Relaxed crystal structures

Nd4As3Se (I4/mmm), relaxed in r2SCAN+rVV10:
{"group": "I4/mmm", "cell": {"a": 5.995, "c": 11.989}, "sites": [["Nd", "4c", 0, 0.5, 0], ["Nd", "4e", 0, 0, 0.2461], ["As", "2a", 0, 0, 0], ["As", "4d", 0, 0.5, 0.25], ["Se", "2b", 0, 0, 0.5]]}

Nd2As3Se (P21/m), relaxed in r2SCAN+rVV10:
{"group": "P2_1/m", "cell": {"a": 4.051, "b": 4.057, "c": 17.261, "beta": 84.61}, "sites": [["Nd", "2e", 0.2095, 0.25, 0.1134], ["Se", "2e", 0.2752, 0.25, 0.9341], ["As", "2e", 0.6781, 0.25, 0.2573], ["As", "2e", 0.0878, 0.75, 0.2591], ["Nd", "2e", 0.5441, 0.75, 0.3963], ["As", "2e", 0.0221, 0.25, 0.4535]]}

NdAsSe (P21/m), relaxed in r2SCAN+rVV10:
{"group": "P2_1/m", "cell": {"a": 4.063, "b": 3.973, "c": 8.964, "beta": 88.94}, "sites": [["Nd", "2e", 0.2628, 0.25, 0.2797], ["As", "2e", 0.7999, 0.25, 0.0051], ["Se", "2e", 0.2443, 0.25, 0.6252]]}

Nd2As3Se2 (C2/m), relaxed in r2SCAN+rVV10:
{"group": "C2/m", "cell": {"a": 41.405, "b": 4.011, "c": 4.064, "beta": 92.38}, "sites": [["As", "4i", 0.0302, 0, -0.0227], ["As", "4i", 0.5381, 0, 0.627], ["Nd", "4i", 0.5955, 0, 0.167], ["Se", "4i", 0.1146, 0, 0.6741], ["Se", "4i", 0.6694, 0, 0.1959], ["Nd", "4i", 0.1902, 0, 0.7016], ["As", "4i", 0.2491, 0, 0.1987]]}

Nd3As3Se2 (C2/m), relaxed in r2SCAN+rVV10:
{"group": "C2/m", "cell": {"a": 24.663, "b": 4.076, "c": 4.118, "beta": 99.16}, "sites": [["Nd", "2a", 0, 0, 0], ["As", "2d", 0, 0.5, 0.5], ["Se", "4i", 0.1198, 0, 0.1154], ["Nd", "4i", 0.6477, 0, 0.6377], ["As", "4i", 0.7484, 0, 0.1938]]}

Nd11As11Se10 (C2/m), relaxed in r2SCAN+rVV10:
{"group": "C2/m", "cell": {"a": 96.19, "b": 4.002, "c": 4.077, "beta": 92.29}, "sites": [["Nd", "2a", 0, 0, 0], ["As", "2d", 0, 0.5, 0.5], ["Se", "4i", 0.0305, 0, 0.0304], ["Nd", "4i", 0.5383, 0, 0.5348], ["As", "4i", 0.5638, 0, 0.0252], ["As", "4i", 0.0646, 0, 0.6266], ["Nd", "4i", 0.0902, 0, 0.1235], ["Se", "4i", 0.5989, 0, 0.6286], ["Se", "4i", 0.1223, 0, 0.1504], ["Nd", "4i", 0.6311, 0, 0.6616], ["As", "4i", 0.6566, 0, 0.2136], ["As", "4i", 0.1576, 0, 0.6113], ["Nd", "4i", 0.1831, 0, 0.1635], ["Se", "4i", 0.6918, 0, 0.6747], ["Se", "4i", 0.2152, 0, 0.1967], ["Nd", "4i", 0.724, 0, 0.702], ["As", "4i", 0.7495, 0, 0.1979]]}

Nd3As4Se3 (Pm), relaxed in r2SCAN+rVV10:
{"group": "Pm", "cell": {"a": 14.369, "b": 4.102, "c": 4.072, "beta": 98.93}, "sites": [["Se", "1a", 0, 0, 0], ["Nd", "1b", 0.0643, 0.5, 0.5338], ["As", "1b", 0.2262, 0.5, 0.1198], ["As", "1a", 0.2258, 0, 0.6146], ["Nd", "1a", 0.3947, 0, 0.21], ["Se", "1b", 0.4551, 0.5, 0.7428], ["Se", "1a", 0.6175, 0, 0.324], ["Nd", "1b", 0.6682, 0.5, 0.8517], ["As", "1b", 0.8415, 0.5, 0.4], ["As", "1a", 0.8329, 0, 0.7556]]}

Nd11As12Se11 (Pm), relaxed in r2SCAN+rVV10:
{"group": "Pm", "cell": {"a": 50.103, "b": 4.016, "c": 4.058, "beta": 92.55}, "sites": [["Se", "1a", 0, 0, 0], ["Nd", "1b", 0.0189, 0.5, 0.5085], ["As", "1b", 0.0651, 0.5, 0.0317], ["As", "1a", 0.0652, 0, 0.5263], ["Nd", "1a", 0.1144, 0, 0.0559], ["Se", "1b", 0.1309, 0.5, 0.5654], ["Se", "1a", 0.1761, 0, 0.0909], ["Nd", "1b", 0.193, 0.5, 0.6034], ["As", "1b", 0.242, 0.5, 0.1578], ["As", "1a", 0.2438, 0, 0.5563], ["Nd", "1a", 0.2929, 0, 0.1109], ["Se", "1b", 0.3097, 0.5, 0.6231], ["Se", "1a", 0.3546, 0, 0.1478], ["Nd", "1b", 0.3714, 0.5, 0.6542], ["As", "1b", 0.4205, 0.5, 0.1533], ["As", "1a", 0.4223, 0, 0.7571], ["Nd", "1a", 0.4714, 0, 0.2562], ["Se", "1b", 0.4882, 0.5, 0.7625], ["Se", "1a", 0.5331, 0, 0.2872], ["Nd", "1b", 0.5498, 0.5, 0.7993], ["As", "1b", 0.599, 0.5, 0.3541], ["As", "1a", 0.6008, 0, 0.7524], ["Nd", "1a", 0.6498, 0, 0.3069], ["Se", "1b", 0.6668, 0.5, 0.8191], ["Se", "1a", 0.7117, 0, 0.3434], ["Nd", "1b", 0.7283, 0.5, 0.8493], ["As", "1b", 0.7776, 0.5, 0.3516], ["As", "1a", 0.7789, 0, 0.9488], ["Nd", "1a", 0.827, 0, 0.4504], ["Se", "1b", 0.8451, 0.5, 0.9571], ["Se", "1a", 0.8908, 0, 0.4747], ["Nd", "1b", 0.9057, 0.5, 0.9821], ["As", "1b", 0.9553, 0.5, 0.4583], ["As", "1a", 0.9526, 0, 0.8224]]}

Nd11As12Se11 (Pm), relaxed in r2SCAN:
{"group": "Pm", "cell": {"a": 50.373, "b": 4.031, "c": 4.079, "beta": 92.58}, "sites": [["Se", "1a", 0, 0, 0], ["Nd", "1b", 0.0189, 0.5, 0.5088], ["As", "1b", 0.065, 0.5, 0.0323], ["As", "1a", 0.0651, 0, 0.5263], ["Nd", "1a", 0.1143, 0, 0.0564], ["Se", "1b", 0.1308, 0.5, 0.5659], ["Se", "1a", 0.176, 0, 0.0917], ["Nd", "1b", 0.1929, 0.5, 0.6043], ["As", "1b", 0.2418, 0.5, 0.1619], ["As", "1a", 0.2438, 0, 0.5568], ["Nd", "1a", 0.2929, 0, 0.1147], ["Se", "1b", 0.3095, 0.5, 0.627], ["Se", "1a", 0.3546, 0, 0.152], ["Nd", "1b", 0.3713, 0.5, 0.6582], ["As", "1b", 0.4203, 0.5, 0.1545], ["As", "1a", 0.4223, 0, 0.7621], ["Nd", "1a", 0.4713, 0, 0.2584], ["Se", "1b", 0.4881, 0.5, 0.7647], ["Se", "1a", 0.5331, 0, 0.2897], ["Nd", "1b", 0.5497, 0.5, 0.802], ["As", "1b", 0.5989, 0.5, 0.3602], ["As", "1a", 0.6008, 0, 0.7548], ["Nd", "1a", 0.6498, 0, 0.3126], ["Se", "1b", 0.6667, 0.5, 0.8249], ["Se", "1a", 0.7117, 0, 0.3496], ["Nd", "1b", 0.7282, 0.5, 0.8553], ["As", "1b", 0.7775, 0.5, 0.3542], ["As", "1a", 0.7789, 0, 0.9565], ["Nd", "1a", 0.827, 0, 0.4552], ["Se", "1b", 0.845, 0.5, 0.9618], ["Se", "1a", 0.8908, 0, 0.48], ["Nd", "1b", 0.9057, 0.5, 0.9873], ["As", "1b", 0.9552, 0.5, 0.4631], ["As", "1a", 0.9527, 0, 0.8244]]}

Nd11As12Se11 (C2/m), relaxed in r2SCAN+rVV10:
{"group": "C2/m", "cell": {"a": 202.89, "b": 3.979, "c": 4.062, "beta": 90.39}, "sites": [["As", "4i", 0.0062, 0, 0.9692], ["As", "4i", 0.5079, 0, 0.6113], ["Nd", "4i", 0.5196, 0, 0.1308], ["Se", "4i", 0.0236, 0, 0.6317], ["Se", "4i", 0.5348, 0, 0.1345], ["Nd", "4i", 0.0391, 0, 0.6333], ["As", "4i", 0.0511, 0, 0.1107], ["As", "4i", 0.5515, 0, 0.7093], ["Nd", "4i", 0.5636, 0, 0.1874], ["Se", "4i", 0.0678, 0, 0.6861], ["Se", "4i", 0.5789, 0, 0.1898], ["Nd", "4i", 0.0831, 0, 0.6938], ["As", "4i", 0.0952, 0, 0.2248], ["As", "4i", 0.5957, 0, 0.6241], ["Nd", "4i", 0.6078, 0, 0.1553], ["Se", "4i", 0.112, 0, 0.6593], ["Se", "4i", 0.6231, 0, 0.1633], ["Nd", "4i", 0.1273, 0, 0.6622], ["As", "4i", 0.1394, 0, 0.1398], ["As", "4i", 0.6398, 0, 0.7409], ["Nd", "4i", 0.652, 0, 0.2184], ["Se", "4i", 0.1561, 0, 0.7174], ["Se", "4i", 0.6672, 0, 0.2213], ["Nd", "4i", 0.1714, 0, 0.7253], ["As", "4i", 0.1835, 0, 0.2565], ["As", "4i", 0.684, 0, 0.6558], ["Nd", "4i", 0.6961, 0, 0.187], ["Se", "4i", 0.2003, 0, 0.6911], ["Se", "4i", 0.7114, 0, 0.1951], ["Nd", "4i", 0.2156, 0, 0.694], ["As", "4i", 0.2277, 0, 0.1716], ["As", "4i", 0.7281, 0, 0.7725], ["Nd", "4i", 0.7403, 0, 0.2505], ["Se", "4i", 0.2445, 0, 0.7487]]}
